Relaxed structures from a DFT study of the C11b WSi2(110) / about 10 Å of melt-quenched TaN / C11b WSi2(110) junction

They can include metastable forms and reference structures, such as a clean host or a free molecule. Learned potentials proposed many of the starting structures, and made any amorphous part.

The stack (37 N, 100 Si, 37 Ta and 50 W atoms), relaxed in r2SCAN under constraints:
224
Lattice="7.8511 0 0 -3.8469 11.2863 0 0 0 44" pbc="T T F"
W 1.971 1.129 6.5
Si 4.582 1.139 6.5
Si 7.211 1.118 6.5
Si 0.672 3.396 6.5
Si 3.301 3.376 6.5
W 5.912 3.386 6.5
Si -0.609 5.633 6.5
W 2.002 5.643 6.5
Si 4.613 5.653 6.5
W -1.908 7.9 6.5
Si 0.703 7.911 6.5
Si 3.332 7.89 6.5
Si -0.578 10.147 6.5
Si -3.206 10.168 6.5
W 2.034 10.158 6.5
W 0 0 8.771
Si 2.611 0.01 8.771
Si 1.33 2.247 8.771
W 3.941 2.257 8.771
Si 6.552 2.267 8.771
W 0.031 4.514 8.771
Si 2.643 4.525 8.771
Si 5.271 4.504 8.771
Si -1.267 6.782 8.771
Si 1.362 6.762 8.771
W 3.973 6.772 8.771
Si -2.548 9.019 8.771
W 0.063 9.029 8.771
Si 2.674 9.039 8.771
Si 1.393 11.276 8.771
W 1.971 1.12 11.034
Si 4.586 1.132 11.046
Si 7.208 1.124 11.044
Si 0.675 3.39 11.04
W 5.916 3.387 11.023
Si -0.609 5.636 11.038
W 2.002 5.643 11.022
Si 4.616 5.648 11.039
W -1.91 7.9 11.026
Si 3.329 7.895 11.041
Si -3.203 10.164 11.04
Si -0.58 10.156 11.038
W 2.035 10.163 11.03
Si 3.3 3.373 11.05
Si 0.705 7.913 11.053
Si 1.335 2.261 13.323
W 3.948 2.271 13.277
Si 6.551 2.26 13.324
W 0.033 4.505 13.289
Si 2.657 4.523 13.3
Si 5.271 4.504 13.32
Si -1.278 6.769 13.302
Si 1.354 6.769 13.302
W 3.981 6.782 13.289
Si -2.532 9.036 13.325
W 0.07 9.009 13.267
Si 2.679 9.032 13.313
W 3.99 11.279 13.295
Si 2.639 0.002 13.362
Si 1.359 11.279 13.359
Si 7.122 1.063 15.502
W 2.012 1.151 15.506
W 5.915 3.375 15.524
W 2.014 5.669 15.48
Si 0.545 7.861 15.502
Si -3.051 10.246 15.507
Si 3.299 3.41 15.562
Si 0.746 3.476 15.625
Si -0.617 5.626 15.566
Si 4.635 5.587 15.584
Si 3.329 7.837 15.591
W -1.976 7.916 15.565
W 2.037 10.105 15.565
Si 4.606 1.1 15.814
Si -0.532 10.173 16.036
N 2.038 9.618 17.616
Ta -0.236 2.252 17.68
Ta 1.642 7.64 17.825
Ta 4.03 9.442 17.779
Ta 4.006 2.549 17.943
N -0.365 10.24 17.91
Ta 4.04 6.505 17.974
Ta 1.638 4.543 18.101
Ta -1.099 8.191 18.094
Ta 1.917 0.338 18.177
Ta -1.602 4.847 18.176
N 0.179 6.058 18.155
Ta 5.404 0.041 18.358
N 1.802 2.411 18.399
N 7.652 0.237 18.473
N 3.877 4.542 18.575
N 5.94 2.655 18.992
N 3.241 8.051 19.24
N -1.986 6.656 19.273
N 3.733 1 19.418
N -2.401 9.673 19.356
N 0.437 8.268 19.618
Ta -0.5 10.221 20.201
N 1.366 4.301 20.339
Ta 0.267 6.273 20.256
Ta 2.167 2.135 20.512
Ta -0.667 3.622 20.484
Ta 4.877 7.877 20.546
Ta -3.733 11.032 20.547
Ta 3.341 5.149 20.576
N 1.822 10.738 20.561
Ta 5.257 1.65 20.835
N -0.275 1.686 20.943
Ta 2.057 8.631 20.878
N 3.998 3.274 21.132
N 2.041 0.119 21.454
N 1.907 6.48 21.532
N -1.402 8.602 21.674
N -0.681 5.227 21.872
N 4.611 6.17 21.873
N 1.713 2.71 22.387
Ta 5.362 4.017 22.509
Ta 1.259 4.691 22.646
N 3.708 11.061 22.81
Ta -1.434 6.873 22.866
N 1.885 8.805 22.918
Ta -2.365 9.941 22.927
Ta 1.654 10.867 22.86
N 5.376 1.779 22.986
Ta 3.099 1.309 23.112
Ta -0.158 1.937 23.065
Ta 3.217 7.269 23.152
N -0.441 10.439 23.619
N 4.939 8.054 23.868
N 2.658 5.522 24.037
N 0.125 6.974 24.143
N 1.375 0.962 24.334
N 0.394 3.661 24.294
N 5.739 5.255 24.498
N 3.491 2.828 24.556
Ta 0.804 8.969 24.765
N 1.872 10.815 24.921
Ta 5.075 1.58 25.192
Ta 7.629 0.07 25.404
Ta 4.024 4.478 25.518
Ta -1.214 10.985 25.511
Ta 1.72 2.578 25.641
Ta 1.433 6.231 25.609
N 2.514 7.967 25.604
Ta -1.043 3.706 25.677
Ta -1.355 6.807 25.716
Ta 4.531 8.734 25.791
N -1.07 8.979 25.872
N 2.126 4.462 26.387
Si 3.942 0.923 27.646
Si 1.39 0.935 27.746
Si 5.223 3.192 27.811
W 6.576 1.012 27.939
Si 3.952 10.072 27.901
Si 0.132 3.208 27.973
W -1.179 5.444 28.024
Si -2.571 7.696 28.047
Si 0.121 7.677 27.97
W 2.676 7.741 27.969
W -1.195 9.879 28.009
Si 1.399 10.03 28.006
W 2.699 3.298 28.093
Si 1.448 5.455 28.102
Si 4.05 5.523 28.052
W 0.718 2.083 30.232
Si 3.335 2.062 30.25
Si 5.937 2.076 30.173
Si 2.065 8.859 30.214
Si -1.843 11.119 30.203
W 0.768 11.111 30.241
Si 3.385 11.14 30.195
Si -0.583 4.33 30.251
Si 2.058 4.338 30.303
W 4.672 4.347 30.259
Si -1.861 6.594 30.267
W 0.739 6.608 30.276
Si 3.356 6.615 30.262
Si -0.554 8.864 30.252
W 4.675 8.862 30.251
Si 3.984 0.946 32.517
Si 1.354 0.96 32.505
W 6.594 0.957 32.508
Si 0.072 3.195 32.498
W 2.69 3.208 32.518
Si 5.306 3.215 32.509
W -1.223 5.47 32.527
Si 1.385 5.478 32.531
Si 4.019 5.463 32.517
Si -2.525 7.743 32.51
Si 0.101 7.727 32.524
W 2.712 7.73 32.515
W -1.198 9.99 32.512
Si 1.416 10 32.487
Si 4.038 9.986 32.507
W 0.714 2.086 34.779
Si 3.325 2.096 34.779
Si 5.954 2.076 34.779
Si 2.044 4.333 34.779
W 4.655 4.343 34.779
Si -0.585 4.354 34.779
Si -1.866 6.59 34.779
W 0.745 6.601 34.779
Si 3.356 6.611 34.779
Si 2.075 8.848 34.779
Si -0.553 8.868 34.779
W 4.687 8.858 34.779
Si -1.834 11.105 34.779
W 0.777 11.115 34.779
Si 3.388 11.125 34.779
Si 3.983 0.947 37.05
Si 1.354 0.968 37.05
W 6.594 0.958 37.05
Si 0.073 3.205 37.05
W 2.684 3.215 37.05
Si 5.296 3.225 37.05
W -1.225 5.472 37.05
Si 1.386 5.482 37.05
Si 4.015 5.462 37.05
Si -2.524 7.74 37.05
Si 0.105 7.719 37.05
W 2.716 7.729 37.05
W -1.194 9.987 37.05
Si 1.417 9.997 37.05
Si 4.046 9.976 37.05

The stack (37 N, 100 Si, 37 Ta and 50 W atoms), relaxed in r2SCAN under constraints:
224
Lattice="7.8511 0 0 -3.8469 11.2863 0 0 0 44" pbc="T T F"
W 1.971 1.129 6.5
Si 4.582 1.139 6.5
Si 7.211 1.118 6.5
Si 0.672 3.396 6.5
Si 3.301 3.376 6.5
W 5.912 3.386 6.5
Si -0.609 5.633 6.5
W 2.002 5.643 6.5
Si 4.613 5.653 6.5
W -1.908 7.9 6.5
Si 0.703 7.911 6.5
Si 3.332 7.89 6.5
Si -0.578 10.147 6.5
Si -3.206 10.168 6.5
W 2.034 10.158 6.5
W 0 0 8.771
Si 2.611 0.01 8.771
Si 1.33 2.247 8.771
W 3.941 2.257 8.771
Si 6.552 2.267 8.771
W 0.031 4.514 8.771
Si 2.643 4.525 8.771
Si 5.271 4.504 8.771
Si -1.267 6.782 8.771
Si 1.362 6.762 8.771
W 3.973 6.772 8.771
Si -2.548 9.019 8.771
W 0.063 9.029 8.771
Si 2.674 9.039 8.771
Si 1.393 11.276 8.771
W 1.981 1.134 11.013
Si 4.587 1.132 11.027
Si 7.213 1.12 11.034
Si 0.67 3.401 11.041
Si 3.302 3.384 11.008
W 5.915 3.385 11.037
Si -0.617 5.645 11.042
W 2.003 5.648 11.035
W -1.908 7.898 11.046
Si -0.589 10.142 11.036
W 2.024 10.139 11.022
Si 4.619 5.652 11.058
Si 0.7 7.908 11.056
Si 3.334 7.891 11.054
Si -3.206 10.16 11.06
W 3.95 2.268 13.247
Si 1.426 11.235 13.24
W 4.003 11.255 13.232
Si 1.304 2.236 13.266
Si 6.594 2.278 13.341
W 0.027 4.546 13.293
Si 2.66 4.506 13.274
Si 1.356 6.77 13.323
W 3.98 6.767 13.339
W 0.052 9.028 13.335
Si -1.248 11.283 13.284
Si 5.282 4.516 13.363
Si -1.281 6.788 13.377
Si -2.583 9.032 13.38
Si 2.687 9.034 13.364
Si 4.905 1.149 15.209
W 1.903 1.118 15.404
Si 0.649 3.31 15.428
W 2.049 5.546 15.488
Si 3.235 3.223 15.637
W 5.955 3.431 15.619
Si 4.609 5.635 15.648
Si 3.233 7.852 15.624
Si 0.659 7.958 15.615
W 1.992 10.184 15.601
Si -0.661 10.251 15.58
Si -0.493 5.687 15.728
W -1.932 7.988 15.677
Si -3.284 10.294 15.713
Si 7.214 1.199 16.285
N 4.384 2.943 17.081
Ta 3.817 0.86 17.481
Ta 1.725 6.746 17.789
Ta 0.443 4.201 17.871
N -1.874 8.127 17.886
Ta -0.115 9.179 17.92
Ta -1.876 6.09 17.954
Ta 3.971 8.631 17.987
Ta 3.431 4.458 18.202
Ta 0.957 1.07 18.411
N 1.967 2.925 18.381
Ta 2.321 10.862 18.397
Ta 6.032 2.614 18.48
N 3.749 6.538 18.473
N 1.872 8.711 18.641
N -1.313 11.021 18.571
N 5.288 4.514 19.227
N 7.041 1.055 19.519
N 4.248 1.787 19.634
N -0.216 9.231 20.086
Ta 3.685 0.003 20.281
N 3.036 4.596 20.318
N 4.156 8.515 20.265
Ta 1.855 3.084 20.429
Ta -0.75 5.047 20.396
Ta 4.065 6.284 20.54
N 1.459 0.941 20.627
N 1.871 10.551 20.592
Ta 1.617 8.473 20.676
Ta 4.009 10.566 20.752
Ta -1.641 8.183 20.853
Ta 4.679 3.366 21.024
Ta -0.568 2.102 21.303
N -0.19 6.728 21.407
N 0.442 3.903 21.68
N 2.628 7.041 21.75
N 5.402 5.062 21.791
N -2.384 9.773 22.063
N 2.92 2.691 22.245
N 3.673 0.025 22.424
N 5.648 2.212 22.392
N 7.453 0.391 22.547
Ta 1.718 0.694 22.727
Ta 3.924 8.366 22.719
Ta 1.804 10.607 22.742
N 0.879 8.797 22.923
Ta -1.725 6.427 23.086
Ta 1.167 6.762 23.178
Ta 1.502 3.647 23.442
Ta -1.01 9.31 23.512
Ta 4.121 1.953 23.757
N 2.582 5.223 24.083
N 3.106 9.671 24.112
Ta 6.932 1.543 24.28
N -0.143 5.566 24.289
N -2.457 8.097 24.43
N 5.216 0.32 24.528
N -1.786 10.95 24.663
N 5.537 2.945 24.815
Ta 3.762 6.717 24.974
N 0.519 3.112 25.132
N 5.347 5.576 25.058
Ta 1.664 8.636 25.168
Ta 4.473 9.865 25.567
Ta 1.536 1.441 25.707
Ta 3.864 4.048 25.75
Ta -1.139 4.209 25.663
Ta 1.349 5.507 25.836
Ta -0.983 7.195 25.759
N -0.214 9.108 25.771
N 7.573 0.419 25.874
N 3.548 1.956 25.913
Ta 0.018 11.172 25.976
N 3.309 8.206 26.341
Si 2.485 9.068 27.89
W 7.64 0.045 28.028
W 3.709 2.221 28.016
Si 6.341 2.352 28.033
Si 2.347 4.493 27.986
Si 5.059 4.528 27.995
Si 1.079 6.818 28.007
W 3.661 6.787 28.017
W -0.13 9.089 28.02
Si 2.308 0.003 28.089
Si -2.749 9.05 28.084
Si 5.121 0.049 28.169
Si 1.053 2.342 28.177
W -0.244 4.601 28.211
Si -1.619 6.775 28.164
W 1.736 1.148 30.321
Si 4.35 1.166 30.321
Si 6.976 1.151 30.324
Si 3.059 3.411 30.297
W 5.655 3.402 30.318
W 1.779 5.674 30.328
Si 4.367 5.667 30.31
W -2.144 7.942 30.337
Si 0.48 7.943 30.297
Si 3.08 7.916 30.266
Si -3.454 10.179 30.32
Si -0.806 10.174 30.311
W 1.795 10.191 30.337
Si 0.436 3.424 30.377
Si -0.862 5.684 30.367
Si 2.379 0.031 32.608
Si 5.004 0.015 32.586
W 7.619 0.027 32.59
Si 1.094 2.274 32.611
W 3.7 2.282 32.595
Si 6.309 2.291 32.597
W -0.21 4.54 32.602
Si 5.029 4.532 32.598
Si 2.408 4.552 32.59
Si -1.504 6.813 32.611
Si 1.127 6.791 32.588
W 3.739 6.804 32.582
Si -2.789 9.053 32.608
W -0.176 9.055 32.591
Si 2.44 9.057 32.604
Si 6.973 1.145 34.863
W 1.733 1.155 34.863
Si 4.344 1.165 34.863
Si 0.434 3.423 34.863
Si 3.063 3.402 34.863
W 5.674 3.412 34.863
Si -0.847 5.659 34.863
W 1.764 5.67 34.863
Si 4.376 5.68 34.863
W -2.145 7.927 34.863
Si 0.466 7.937 34.863
Si 3.095 7.917 34.863
Si -3.444 10.194 34.863
Si -0.815 10.174 34.863
W 1.796 10.184 34.863
Si 2.374 0.037 37.134
Si 5.002 0.016 37.134
W 7.613 0.026 37.134
Si 1.092 2.274 37.134
W 3.704 2.284 37.134
Si 6.315 2.294 37.134
W -0.206 4.541 37.134
Si 5.034 4.531 37.134
Si 2.405 4.551 37.134
Si -1.505 6.808 37.134
Si 1.124 6.788 37.134
W 3.735 6.798 37.134
Si -2.786 9.045 37.134
W -0.175 9.056 37.134
Si 2.436 9.066 37.134

The stack (37 N, 100 Si, 37 Ta and 50 W atoms), relaxed in r2SCAN under constraints:
224
Lattice="7.8511 0 0 -3.8469 11.2863 0 0 0 44" pbc="T T F"
W 1.971 1.129 6.5
Si 4.582 1.139 6.5
Si 7.211 1.118 6.5
Si 0.672 3.396 6.5
Si 3.301 3.376 6.5
W 5.912 3.386 6.5
Si -0.609 5.633 6.5
W 2.002 5.643 6.5
Si 4.613 5.653 6.5
W -1.908 7.9 6.5
Si 0.703 7.911 6.5
Si 3.332 7.89 6.5
Si -0.578 10.147 6.5
Si -3.206 10.168 6.5
W 2.034 10.158 6.5
W 0 0 8.771
Si 2.611 0.01 8.771
Si 1.33 2.247 8.771
W 3.941 2.257 8.771
Si 6.552 2.267 8.771
W 0.031 4.514 8.771
Si 2.643 4.525 8.771
Si 5.271 4.504 8.771
Si -1.267 6.782 8.771
Si 1.362 6.762 8.771
W 3.973 6.772 8.771
Si -2.548 9.019 8.771
W 0.063 9.029 8.771
Si 2.674 9.039 8.771
Si 1.393 11.276 8.771
W 1.975 1.134 11.045
Si 4.579 1.138 11.028
Si 7.212 1.121 11.031
Si 0.677 3.388 11.034
Si 3.294 3.382 11.041
W 5.909 3.385 11.042
Si -0.609 5.628 11.035
W 1.998 5.64 11.047
Si 4.606 5.65 11.04
W -1.907 7.899 11.035
Si 0.704 7.909 11.039
Si 3.331 7.889 11.037
Si -3.205 10.168 11.036
Si -0.582 10.154 11.029
W 2.032 10.155 11.034
W 0.019 0.008 13.289
W 3.927 2.265 13.315
Si 6.565 2.256 13.304
W 0.041 4.504 13.31
Si 5.254 4.506 13.304
Si -1.278 6.771 13.278
Si 1.363 6.771 13.31
W 3.947 6.758 13.312
Si -2.552 9.025 13.288
W 0.055 9.029 13.311
Si 2.679 9.025 13.308
Si -1.232 11.284 13.349
Si 1.389 11.278 13.273
Si 1.316 2.248 13.361
Si 2.627 4.529 13.378
Si 4.655 1.114 15.45
Si -0.551 5.659 15.438
W 5.89 3.384 15.542
W -1.926 7.868 15.503
Si 0.628 7.892 15.515
Si -3.19 10.115 15.516
W 2.061 10.181 15.462
W 1.919 1.083 15.613
Si 7.181 1.118 15.644
Si 3.267 3.288 15.569
Si 4.686 5.65 15.595
Si 3.362 7.945 15.635
Si 0.578 3.323 15.684
W 2.005 5.617 15.694
Si -0.59 10.136 15.703
N 2.676 5.07 17.734
Ta 1.712 8.681 17.701
Ta 4.018 0.523 17.832
N 1.967 0.997 17.81
Ta 4.435 3.96 17.88
Ta -1.237 5.815 17.868
Ta 3.922 6.773 17.883
Ta -3.798 11.161 17.861
Ta 1.847 3.04 17.983
Ta -1.113 8.822 18.008
Ta 6.833 2.621 18.061
N 0.145 4.33 18.625
N 0.202 7.347 18.618
N 6.055 0.837 18.686
N 3.19 9.46 18.844
N 0.51 10.06 18.794
N -2.245 7.299 18.997
Ta 1.463 5.918 19.05
N -2.265 10.173 19.165
N 5.552 3.393 19.732
N 3.276 6.748 19.978
Ta 1.204 0.892 20.13
Ta 4.49 8.64 20.176
Ta 2.234 10.813 20.206
N 1.895 2.774 20.299
Ta 3.982 2.205 20.525
Ta 4.67 5.258 20.487
Ta -0.638 10.235 20.53
Ta -0.5 4.124 20.615
Ta -0.778 7.21 20.596
N 0.822 5.787 21.025
N 0.648 8.744 21.166
N 4.558 0.431 21.317
N 7.432 0.68 21.355
Ta 2.13 7.507 21.568
N -1.856 8.742 21.588
N 3.191 9.371 21.735
N -1.668 5.461 21.758
N 3.777 4.126 21.862
Ta 2.096 3.043 22.429
Ta -2.929 10.379 22.447
N -0.14 3.48 22.519
N 1.731 1.063 22.666
N 3.783 7.126 22.854
Ta -0.078 5.687 23.104
Ta -0.399 8.692 23.12
Ta 3.635 0.384 23.184
Ta -0.439 1.51 23.257
Ta 5.271 3.844 23.337
N 1.28 7.289 23.42
N 5.487 1.858 23.916
Ta 2.727 5.665 23.893
Ta 2.733 9 23.852
N 1.034 10.102 23.948
N 3.879 10.932 24.194
Ta 5.15 7.251 24.261
N 3.291 3.7 24.482
N -1.49 5.472 24.578
N 0.515 2.376 24.878
N -1.146 8.523 25.159
N 2.922 0.207 25.314
N 1.244 5.684 25.376
Ta -2.527 10.07 25.362
N 3.975 8.516 25.532
Ta 3.861 1.967 25.598
Ta 1.527 3.749 25.883
Ta 4.908 4.791 25.876
Ta 6.712 2.202 26.008
Ta -0.322 6.871 26.061
Ta 0.63 10.265 26.067
N 1.214 8.253 26.244
Ta 2.861 7.008 26.297
N 5.398 0.702 26.366
N -0.837 3.949 26.833
Si 3.412 3.522 27.941
Si 2.174 1.356 28.199
Si -1.682 8.188 28.324
Si -0.404 1.317 28.412
W 4.8 1.342 28.351
Si 6.029 3.665 28.353
W 4.843 5.948 28.406
W 0.946 8.175 28.366
Si 3.664 8.262 28.414
Si -0.481 10.406 28.408
Si 2.367 10.402 28.352
W 0.836 3.629 28.46
Si 2.175 5.776 28.455
Si -0.429 5.939 28.516
W -2.96 10.44 28.48
Si 5.434 0.268 30.616
Si 1.543 2.515 30.61
Si 4.132 2.537 30.59
Si 5.439 4.795 30.63
Si 1.565 7.047 30.637
Si 4.175 7.04 30.629
Si -2.341 9.306 30.65
Si 0.277 9.303 30.627
Si 0.221 0.273 30.654
W 2.845 0.278 30.67
W 6.736 2.517 30.653
Si 0.22 4.766 30.69
W 2.84 4.792 30.675
W -1.053 7.057 30.675
W 2.875 9.289 30.668
Si -0.453 1.412 32.908
Si 2.179 1.394 32.913
W 4.791 1.405 32.918
Si 6.112 3.649 32.911
W 0.879 3.651 32.924
Si 3.494 3.658 32.921
Si -0.416 5.924 32.922
Si 2.212 5.902 32.899
W 4.824 5.914 32.925
Si -1.702 8.169 32.93
W 0.91 8.173 32.929
Si 3.525 8.177 32.916
W -2.999 10.43 32.925
Si -0.382 10.44 32.905
Si 2.239 10.425 32.915
Si 0.209 0.261 35.184
W 2.82 0.271 35.184
Si 5.431 0.282 35.184
Si 1.521 2.539 35.184
Si 4.15 2.518 35.184
W 6.761 2.529 35.184
Si 0.24 4.776 35.184
W 2.851 4.786 35.184
Si 5.462 4.796 35.184
W -1.059 7.043 35.184
Si 4.181 7.033 35.184
Si 1.553 7.053 35.184
Si -2.357 9.311 35.184
Si 0.272 9.29 35.184
W 2.883 9.3 35.184
Si -0.45 1.41 37.455
Si 2.179 1.39 37.455
W 4.79 1.4 37.455
Si 6.12 3.647 37.455
W 0.881 3.657 37.455
Si 3.492 3.668 37.455
Si -0.418 5.925 37.455
Si 2.211 5.904 37.455
W 4.822 5.915 37.455
Si -1.699 8.162 37.455
W 0.912 8.172 37.455
Si 3.523 8.182 37.455
W -2.998 10.429 37.455
Si -0.387 10.439 37.455
Si 2.242 10.419 37.455

One of the parted halves (37 N, 50 Si, 37 Ta and 25 W atoms), relaxed in r2SCAN with the first 30 atoms held:
149
Lattice="7.8511 0 0 -3.8469 11.2863 0 0 0 44" pbc="T T F"
W 1.971 1.129 6.5
Si 4.582 1.139 6.5
Si 7.211 1.118 6.5
Si 0.672 3.396 6.5
Si 3.301 3.376 6.5
W 5.912 3.386 6.5
Si -0.609 5.633 6.5
W 2.002 5.643 6.5
Si 4.613 5.653 6.5
W -1.908 7.9 6.5
Si 0.703 7.911 6.5
Si 3.332 7.89 6.5
Si -0.578 10.147 6.5
Si -3.206 10.168 6.5
W 2.034 10.158 6.5
W 0 0 8.771
Si 2.611 0.01 8.771
Si 1.33 2.247 8.771
W 3.941 2.257 8.771
Si 6.552 2.267 8.771
W 0.031 4.514 8.771
Si 2.643 4.525 8.771
Si 5.271 4.504 8.771
Si -1.267 6.782 8.771
Si 1.362 6.762 8.771
W 3.973 6.772 8.771
Si -2.548 9.019 8.771
W 0.063 9.029 8.771
Si 2.674 9.039 8.771
Si 1.393 11.276 8.771
W 1.971 1.121 11.032
Si 4.585 1.133 11.047
Si 7.209 1.122 11.047
Si 0.677 3.388 11.033
W 5.916 3.388 11.022
Si -0.61 5.637 11.037
W 2.002 5.645 11.022
Si 4.615 5.649 11.039
W -1.908 7.903 11.027
Si 3.33 7.894 11.046
Si -3.202 10.164 11.043
Si -0.58 10.157 11.042
W 2.034 10.162 11.032
Si 3.3 3.375 11.05
Si 0.705 7.916 11.053
Si 1.329 2.266 13.325
W 3.944 2.271 13.273
Si 6.546 2.261 13.311
W 0.03 4.507 13.281
Si 2.654 4.522 13.304
Si 5.266 4.506 13.322
Si -1.281 6.772 13.292
Si 1.361 6.773 13.297
W 3.982 6.781 13.292
Si -2.539 9.033 13.341
W 0.068 9.017 13.287
Si 2.688 9.034 13.316
W 3.996 11.277 13.295
Si 2.631 0.013 13.357
Si 1.367 11.284 13.357
Si 7.111 1.073 15.491
W 1.987 1.17 15.5
W 5.898 3.356 15.506
Si -0.607 5.648 15.493
W 2.023 5.669 15.472
Si 0.566 7.85 15.515
Si 3.287 3.411 15.58
Si 0.705 3.488 15.649
Si 4.635 5.562 15.62
Si 3.333 7.827 15.604
W -1.966 7.891 15.571
W 2.057 10.112 15.56
Si -3.046 10.248 15.561
Si 4.595 1.124 15.813
Si -0.531 10.198 15.86
N 2.012 9.633 17.605
Ta -0.286 2.191 17.708
N -0.382 10.286 17.677
Ta 3.987 9.423 17.827
Ta -1.4 5.071 17.935
Ta 1.634 7.651 17.874
Ta 3.898 2.494 17.98
Ta 4.055 6.481 18.014
Ta 1.696 4.47 18.095
Ta -1.175 8.449 18.074
Ta 1.895 0.259 18.19
N 0.336 6.044 18.173
Ta 5.347 0.088 18.308
N 1.746 2.347 18.433
N 7.631 0.159 18.499
N 3.828 4.499 18.587
N 5.876 2.224 19.018
N -1.922 6.688 19.214
N 3.199 8.048 19.285
N -2.381 9.692 19.443
N 3.61 0.889 19.468
N 0.395 8.33 19.633
Ta 0.166 6.321 20.237
Ta -0.675 3.533 20.319
N 1.312 4.234 20.316
Ta 4.834 7.832 20.53
Ta 2.03 2.039 20.561
Ta 3.29 5.078 20.593
Ta -0.426 10.235 20.574
N 1.823 10.708 20.568
Ta 4.092 10.986 20.562
Ta 5.144 1.58 20.829
N -0.169 1.67 20.973
Ta 2.008 8.62 20.953
N 4.008 3.269 21.199
N 1.834 6.444 21.5
N -1.947 11.263 21.621
N -0.773 5.173 21.689
N -1.35 8.414 21.664
N 4.579 6.09 21.83
N 1.719 2.672 22.469
Ta 5.473 3.892 22.525
Ta 1.151 4.663 22.554
N 5.598 1.683 22.846
Ta -1.545 6.769 22.832
Ta 1.33 10.742 22.849
N 1.787 8.721 22.995
Ta -2.591 9.613 22.951
N 3.589 10.976 22.974
Ta 3.211 7.211 23.144
Ta -0.148 1.945 23.193
Ta 2.695 1.039 23.294
N 2.721 5.326 23.843
N -0.678 10.172 23.758
N 0.124 6.72 24.041
N 5.115 7.753 24.105
N 5.791 5.135 24.343
N 0.557 3.753 24.439
N 1.231 0.912 24.719
N 3.303 2.6 24.695
Ta 5.055 1.594 24.808
Ta 0.835 8.697 24.823
Ta 3.559 10.985 25.002
N 1.501 10.805 25.135
Ta 3.986 4.389 25.172
Ta 1.382 5.78 25.449
Ta -1.113 3.724 25.546
Ta -1.287 6.669 25.603
N 2.459 7.592 25.575
Ta -1.418 10.56 25.584
Ta 4.274 8.483 25.699
Ta 1.627 2.726 25.847
N -1.123 8.655 26.087
N 2.475 4.413 26.533

One of the parted halves (50 Si and 25 W atoms), relaxed in r2SCAN with the first 30 atoms held:
75
Lattice="7.8511 0 0 -3.8469 11.2863 0 0 0 44" pbc="T T F"
W 0.714 2.086 34.779
Si 3.325 2.096 34.779
Si 5.954 2.076 34.779
Si 2.044 4.333 34.779
W 4.655 4.343 34.779
Si -0.585 4.354 34.779
Si -1.866 6.59 34.779
W 0.745 6.601 34.779
Si 3.356 6.611 34.779
Si 2.075 8.848 34.779
Si -0.553 8.868 34.779
W 4.687 8.858 34.779
Si -1.834 11.105 34.779
W 0.777 11.115 34.779
Si 3.388 11.125 34.779
Si 3.983 0.947 37.05
Si 1.354 0.968 37.05
W 6.594 0.958 37.05
Si 0.073 3.205 37.05
W 2.684 3.215 37.05
Si 5.296 3.225 37.05
W -1.225 5.472 37.05
Si 1.386 5.482 37.05
Si 4.015 5.462 37.05
Si -2.524 7.74 37.05
Si 0.105 7.719 37.05
W 2.716 7.729 37.05
W -1.194 9.987 37.05
Si 1.417 9.997 37.05
Si 4.046 9.976 37.05
Si 3.999 0.916 27.936
Si 1.34 0.997 27.936
Si 0.09 3.174 27.934
Si 5.28 3.254 27.936
Si 4.032 5.433 27.935
Si 1.371 5.51 27.937
Si 0.121 7.689 27.937
Si -2.54 7.767 27.936
Si 4.062 9.946 27.936
Si 1.401 10.025 27.934
W 6.594 0.957 28.088
W 2.686 3.214 28.088
W -1.224 5.471 28.089
W 2.716 7.728 28.089
W -1.194 9.985 28.089
Si 3.326 2.094 30.22
Si 5.953 2.077 30.22
Si 2.044 4.334 30.22
Si -0.583 4.351 30.22
Si -1.866 6.591 30.22
Si 3.358 6.608 30.22
Si 2.075 8.848 30.219
Si -0.552 8.865 30.22
Si -1.835 11.106 30.22
Si 3.389 11.123 30.22
W 0.715 2.086 30.274
W 4.656 4.343 30.274
W 0.746 6.599 30.275
W 4.687 8.857 30.274
W 0.777 11.114 30.274
Si 1.359 0.96 32.507
Si 3.979 0.954 32.507
W 6.595 0.957 32.524
Si 0.069 3.211 32.507
W 2.685 3.214 32.523
Si 5.3 3.217 32.507
W -1.225 5.471 32.524
Si 1.39 5.474 32.508
Si 4.011 5.468 32.507
Si -2.52 7.732 32.507
Si 0.101 7.726 32.507
W 2.716 7.729 32.524
W -1.194 9.986 32.524
Si 1.422 9.989 32.507
Si 4.042 9.983 32.507
